Relaxed surfaces of CdIn4P4S (R3m)

Miller indices refer to the conventional cell with roughly a = 4.2 Å, c = 51.6 Å. A slab's termination, or an adsorbate's site, needn't be the most stable one. Unless it was free, the lattice is the bulk crystal's, which may come from another functional.

A (11-20) slab (5 Cd, 20 In, 20 P and 5 S atoms), relaxed in r2SCAN+rVV10:
50
Lattice="7.199 0 0 2.3997 16.999 0 0 0 22.6927" pbc="T T F"
P 7.268 2.587 6.94
P 2.473 9.34 6.949
P 7.292 12.735 6.938
P 4.864 5.953 6.956
S 4.726 15.963 7.14
Cd 0.162 0.221 7.637
In 5.057 3.521 7.618
In 2.652 6.908 7.61
In 7.461 10.296 7.605
In 5.076 13.611 7.634
In 1.088 3.272 9.179
In 5.891 6.665 9.19
In 3.486 10.049 9.191
In 8.283 13.456 9.186
Cd 5.902 16.916 9.213
P 3.497 2.429 9.262
P 1.101 5.842 9.269
P 5.9 9.236 9.266
P 3.484 12.615 9.279
S 8.296 15.956 9.295
P 7.144 2.477 11.346
In 4.712 3.272 11.346
P 4.738 5.858 11.346
In 2.316 6.673 11.346
P 2.335 9.252 11.346
In 7.115 10.075 11.346
P 7.138 12.658 11.346
In 4.711 13.441 11.346
S 4.717 15.951 11.346
Cd 9.515 16.959 11.346
P 3.497 2.429 13.431
P 1.101 5.842 13.423
P 5.9 9.236 13.427
P 3.484 12.615 13.414
S 8.296 15.956 13.397
In 1.088 3.272 13.513
In 5.891 6.665 13.502
In 3.486 10.049 13.501
In 8.283 13.456 13.507
Cd 5.902 16.916 13.48
Cd 0.162 0.221 15.056
In 5.057 3.521 15.075
In 2.652 6.908 15.083
In 7.461 10.296 15.088
In 5.076 13.611 15.059
S 4.726 15.963 15.552
P 4.864 5.953 15.737
P 2.473 9.34 15.744
P 7.268 2.587 15.753
P 7.292 12.735 15.754

A (0 1 -1 20) slab (5 Cd, 20 In, 20 P and 5 S atoms), relaxed in r2SCAN+rVV10 with the first 10 atoms held:
50
Lattice="4.1563 0 0 0 29.4076 0 0 0 22.8067" pbc="T T F"
P 0 1.496 11.42
In 2.078 2.958 11.407
P 0 7.379 11.421
In 2.078 8.83 11.393
S 0 13.211 11.351
P 0 19.14 11.419
In 2.078 20.602 11.406
P 0 25.023 11.42
In 2.078 26.483 11.406
Cd 2.078 14.755 11.455
P 0 1.358 7.032
P 0 7.232 7.019
S 0 18.921 7.027
P 0 13.137 7.054
P 0 24.843 7.053
Cd 2.078 20.179 7.639
In 2.078 2.581 7.676
In 2.078 8.469 7.667
In 2.078 14.367 7.723
In 2.078 26.064 7.686
In 0 5.943 9.24
In 0 11.821 9.238
In 0 0.044 9.255
P 2.078 4.484 9.349
S 2.078 16.2 9.322
Cd 0 17.819 9.273
P 2.078 22.054 9.311
In 0 23.514 9.278
P 2.078 27.996 9.332
P 2.078 10.35 9.351
S 2.078 10.366 13.378
P 2.078 4.443 13.524
In 0 5.877 13.497
P 2.078 16.22 13.494
P 2.078 22.115 13.494
P 2.078 27.992 13.489
In 0 0.038 13.569
Cd 0 11.968 13.646
In 0 17.705 13.557
In 0 23.579 13.574
Cd 2.078 8.53 15.035
In 2.078 2.534 15.19
In 2.078 14.358 15.179
In 2.078 20.215 15.152
In 2.078 26.095 15.165
S 0 7.291 15.591
P 0 1.312 15.821
P 0 18.975 15.8
P 0 24.871 15.813
P 0 13.117 15.871

A (11-23) slab (5 Cd, 20 In, 20 P and 5 S atoms), relaxed in r2SCAN+rVV10 with the first 18 atoms held:
50
Lattice="7.199 0 0 -1.1998 17.1255 0 0 0 24.3826" pbc="T T F"
S 4.799 15.395 10.48
Cd 2.4 16.366 10.599
P 3.599 1.726 10.903
In 1.2 2.555 11.004
P 1.2 5.102 11.316
In 5.999 5.929 11.417
P 5.999 8.477 11.728
In 3.599 9.305 11.829
P 3.599 11.854 12.141
In 1.2 12.663 12.24
S 1.2 15.143 12.543
Cd 5.999 16.113 12.662
P 0 1.474 12.966
In 4.799 2.303 13.067
P 4.799 4.85 13.378
In 2.4 5.677 13.48
P 2.4 8.225 13.791
In 0 9.053 13.892
P 1.325 5.538 6.943
P 6.125 9.116 7.391
In 6.481 6.615 7.668
P 3.761 12.422 7.791
In 3.902 9.906 8.181
S 1.269 15.637 8.418
P 0.274 2.138 8.636
In 1.564 13.228 8.591
Cd -0.888 16.826 9.01
In 2.294 6.029 9.145
P 4.794 5.389 9.219
In 5.245 2.909 9.357
P 2.381 8.621 9.705
In -0.008 9.502 9.666
P -0.036 12.052 10.112
In 4.766 12.906 10.081
P -0.036 11.608 14.196
In 4.743 12.383 14.37
S 4.811 14.909 14.623
Cd 2.381 15.764 14.714
P 3.411 1.182 14.935
In 1.05 2.342 15.15
In 6.358 5.779 15.143
In 3.955 9.071 15.555
P 1.381 4.776 15.68
In 1.567 12.309 15.962
P 6.191 8.107 16.071
Cd -0.794 15.897 16.342
In 5.229 1.263 16.51
P 3.795 11.409 16.541
S 1.317 14.63 16.755
P 0.249 1.079 17.346

A (10-11) slab (6 Cd, 24 In, 24 P and 6 S atoms), relaxed in r2SCAN+rVV10 with the first 20 atoms held:
60
Lattice="8.3127 0 0 -2.0782 17.0413 0 0 0 24.6084" pbc="T T F"
S 0 16.147 10.781
S 4.156 16.147 10.781
In 0 13.655 10.956
In 4.156 13.655 10.956
P 0 6.057 11.493
P 4.156 6.057 11.493
In 0 3.497 11.673
In 4.156 3.497 11.673
P 2.078 12.926 12.211
P 6.235 12.926 12.211
In 2.078 10.365 12.392
In 6.235 10.365 12.392
P 2.078 2.749 12.929
P 6.235 2.749 12.929
Cd 2.078 0.25 13.105
Cd 6.235 0.25 13.105
P 0 9.617 13.647
P 4.156 9.617 13.647
In 0 7.057 13.828
In 4.156 7.057 13.828
S 6.219 15.952 7.028
S 2.148 16.063 7.096
P 1.118 5.95 7.877
P 7.194 5.95 7.878
In 6.338 13.773 7.85
In 1.967 13.875 7.88
In 0.008 9.727 7.961
In 1.928 3.685 8.6
In 6.381 3.687 8.601
P 0.023 12.502 8.645
P 4.141 12.656 8.555
P 4.155 2.618 9.237
Cd 6.233 16.799 9.339
P -0.002 2.297 9.408
In 4.149 10.232 9.376
Cd 2.072 17.034 9.365
P 1.911 9.396 10.004
P 6.396 9.408 9.998
In 2.034 6.855 10.199
In 6.28 6.863 10.199
S 2.079 16.246 14.241
S 6.234 16.248 14.247
In 2.083 13.646 14.679
In 6.23 13.649 14.68
P 2.083 6.194 15.079
P 6.23 6.193 15.078
In 2.085 3.577 15.402
In 6.228 3.577 15.402
Cd 0 0.923 15.91
Cd 4.157 0.916 15.91
In 0 10.822 16.001
In 4.157 10.823 16.008
P 0 13.334 16.056
P 4.156 13.335 16.069
In 2.097 8.045 16.624
In 6.216 8.044 16.623
P 0 3.12 16.839
P 4.156 3.108 16.852
P 2.075 10.209 17.526
P 6.238 10.208 17.526
